Relaxed crystal structures

NdSb (Fm-3m), relaxed in r2SCAN+rVV10:
{"group": "Fm-3m", "cell": {"a": 6.37}, "sites": [["Nd", "4a", 0, 0, 0], ["Sb", "4b", 0.5, 0.5, 0.5]]}

GaAl2Sb3 (Cc), relaxed in r2SCAN+rVV10:
{"group": "Cc", "cell": {"a": 7.518, "b": 13.024, "c": 7.519, "beta": 109.38}, "sites": [["Ga", "4a", 0, 0.0828, 0], ["Al", "4a", -0.0003, 0.2496, 0.5], ["Al", "4a", 0.0005, 0.4165, 1.0003], ["Sb", "4a", 0.1244, 0.0826, 0.3736], ["Sb", "4a", 0.1244, 0.2489, 0.8752], ["Sb", "4a", 0.1266, 0.4166, 0.3756]]}

Ga4Sb3As (I-42m), relaxed in r2SCAN+rVV10:
{"group": "I-42m", "cell": {"a": 5.991, "c": 11.97}, "sites": [["Ga", "8i", 0.2371, 0.2371, 0.3794], ["Sb", "2a", 0, 0, 0], ["Sb", "4d", 0, 0.5, 0.25], ["As", "2b", 0, 0, 0.5]]}
